Relaxed crystal structures

Ag2CdGeS4 (Pna21), relaxed in r2SCAN:
{"group": "Pna2_1", "cell": {"a": 13.821, "b": 8.041, "c": 6.639}, "sites": [["Ag", "4a", 0.0758, 0.2413, 0], ["Ag", "4a", 0.1604, 0.9995, 0.482], ["Cd", "4a", 0.1583, 0.4877, 0.4908], ["Ge", "4a", 0.0902, 0.7424, 0.9971], ["S", "4a", 0.0606, 0.2417, 0.615], ["S", "4a", 0.092, 0.7455, 0.6621], ["S", "4a", 0.164, 0.5132, 0.1074], ["S", "4a", 0.1648, 0.973, 0.1041]]}
